Relaxed point defects in Ca2Nb2O7 (P21)

Each is one defect in a periodic cell, named by the atoms that it adds and removes. Nearby atoms may have rearranged, and its site needn't be the most stable one. Unless it was free, the lattice is the bulk crystal's, which may come from another functional.

Nb in place of one Ca atom (Ca15Nb17O56, charge +3), loosely relaxed in r2SCAN:
88
Lattice="7.6773 -5.4834 -0.0001 7.6773 5.4834 -0.0001 -1.9418 0 13.2896" pbc="T T T"
O 3.032 1.299 0.829
O 10.752 1.298 0.752
Ca 0.945 0.002 0.928
Ca 8.644 0.015 0.863
O 6.51 1.178 0.911
O 6.519 -4.285 0.975
O 6.977 -1.58 1.245
O 6.922 3.893 1.212
Ca 12.425 -0.391 1.334
Ca 4.754 -0.384 1.395
O 2.613 -1.438 1.486
O 10.268 -1.43 1.509
Nb 10.513 -3.036 2.317
Nb 6.745 2.398 2.3
Nb 10.525 2.419 2.253
Nb 6.75 -3.048 2.355
O 4.802 -2.64 2.627
O 8.645 1.828 2.577
O 4.796 2.821 2.622
O 8.639 -3.625 2.72
O 3.356 0.609 3.63
O 6.194 0.621 3.611
O 11.088 0.63 3.579
O 13.927 0.623 3.667
O 6.951 3.31 4.229
O 2.665 -2.183 4.256
O 6.886 -2.179 4.317
O 10.403 -2.183 4.334
Ca 4.785 -3.228 4.956
Nb 10.58 -0.377 5.046
O 8.641 0.02 5.021
Ca 4.798 2.252 4.951
Nb 2.91 -0.462 5.059
Nb 6.706 -0.383 5.077
Nb 6.692 5.022 5.08
O 0.964 -0.067 5.259
Ca 8.649 -3.193 5.386
Ca 8.647 2.318 5.473
O 4.781 -0.985 5.589
O 12.5 -0.99 5.587
O 10.948 1.091 6.345
O 6.386 -4.302 6.392
O 6.33 1.106 6.35
O 3.206 1.192 6.378
O 7.15 3.717 6.935
O 2.446 -1.779 6.951
O 7.302 -1.461 7.05
O 9.955 -1.47 7.061
O 8.633 -3.803 7.74
Ca 4.828 -0.474 7.839
Ca 12.434 -0.466 7.837
O 8.637 1.367 7.79
Nb 6.746 -3.292 8.109
Nb 2.851 2.173 8.121
O 4.8 -2.825 8.168
Nb 6.725 2.258 8.152
Nb 10.542 2.259 8.18
O 4.793 2.658 8.163
Ca 0.965 -0.571 8.315
Nb 8.658 -0.637 8.435
O 10.634 0.386 8.939
O 6.626 0.402 8.954
O 3.075 0.526 9.02
O 6.501 -4.92 9.067
O 7.37 -2.03 9.489
O 9.928 -2.041 9.515
O 7.217 3.291 9.63
O 2.376 -2.195 9.664
O 8.642 0.017 10.45
O 4.793 -0.965 10.603
O 4.799 4.504 10.615
O 0.961 0.001 10.661
Nb 6.648 -0.399 10.922
Nb -0.974 -0.405 10.984
Nb 2.906 -0.377 11.011
Nb 10.634 -0.383 10.964
O 3.158 1.265 11.742
O 10.83 1.251 11.723
Ca 8.697 2.347 11.908
O 6.483 -4.384 12.045
Ca 8.687 -3.191 11.988
O 6.523 1.113 11.979
O 6.953 -1.614 12.282
Ca 4.8 -2.79 12.433
O 10.337 -1.491 12.445
Ca 4.807 2.697 12.396
O 6.915 3.871 12.364
O 2.726 -1.484 12.508

Nb in place of one Ca atom (Ca15Nb17O56, charge +2, atomic moments summing to 0.9 μB), loosely relaxed in r2SCAN:
88
Lattice="7.6773 -5.4834 -0.0001 7.6773 5.4834 -0.0001 -1.9418 0 13.2896" pbc="T T T"
O 3.042 1.305 0.809
O 10.757 1.303 0.756
Ca 0.949 0.006 0.899
Ca 8.639 0.017 0.871
O 6.502 1.178 0.921
O 6.511 -4.288 0.966
O 6.938 3.891 1.228
O 6.968 -1.582 1.253
Ca 4.748 -0.389 1.38
Ca 12.428 -0.395 1.36
O 2.603 -1.438 1.496
O 10.266 -1.428 1.517
Nb 10.515 -3.043 2.308
Nb 6.747 2.393 2.316
Nb 10.525 2.416 2.262
Nb 6.75 -3.06 2.355
O 4.801 -2.643 2.626
O 8.646 1.813 2.576
O 4.796 2.827 2.618
O 8.641 -3.645 2.687
O 3.365 0.605 3.615
O 6.201 0.622 3.624
O 11.078 0.621 3.59
O 13.914 0.616 3.656
O 6.951 3.302 4.233
O 2.667 -2.193 4.259
O 6.902 -2.191 4.303
O 10.394 -2.199 4.318
Ca 4.787 -3.241 4.964
O 8.639 -0.001 5.04
Ca 4.794 2.24 4.957
Nb 2.915 -0.457 5.06
Nb 6.706 -0.401 5.095
Nb 10.58 -0.399 5.064
Nb 6.69 5.029 5.089
O 0.965 -0.068 5.224
Ca 8.657 -3.197 5.404
Ca 8.651 2.313 5.475
O 4.786 -1 5.571
O 12.494 -1.006 5.577
O 6.324 1.102 6.35
O 10.948 1.081 6.345
O 6.382 -4.343 6.384
O 3.212 1.149 6.37
O 2.47 -1.762 6.945
O 7.141 3.736 6.926
O 7.208 -1.503 7.026
O 10.001 -1.532 7.026
O 8.632 -3.811 7.727
O 8.633 1.46 7.75
Ca 4.815 -0.478 7.835
Ca 12.46 -0.44 7.838
Nb 6.774 -3.241 8.117
Nb 2.856 2.228 8.127
Nb 6.765 2.252 8.141
O 4.796 -2.857 8.168
Nb 10.519 2.253 8.174
O 4.797 2.654 8.153
Ca 0.971 -0.556 8.307
Nb 8.65 -0.668 8.489
O 10.595 0.362 8.933
O 6.653 0.385 8.956
O 3.067 0.528 9.006
O 6.515 -4.932 9.05
O 7.346 -2.07 9.57
O 9.944 -2.085 9.583
O 7.216 3.297 9.625
O 2.371 -2.192 9.661
O 8.638 0.031 10.54
O 4.796 -0.952 10.6
O 4.792 4.519 10.61
O 0.963 0.029 10.661
Nb 6.654 -0.385 10.938
Nb -0.979 -0.375 10.954
Nb 10.626 -0.371 10.975
Nb 2.909 -0.35 10.988
O 3.167 1.285 11.738
O 10.843 1.274 11.712
Ca 8.694 2.349 11.875
O 6.477 -4.362 12.031
Ca 8.687 -3.162 11.952
O 6.508 1.129 11.998
O 6.933 -1.596 12.316
O 6.918 3.891 12.34
Ca 4.793 -2.769 12.429
Ca 4.813 2.718 12.406
O 2.722 -1.465 12.491
O 10.357 -1.472 12.475
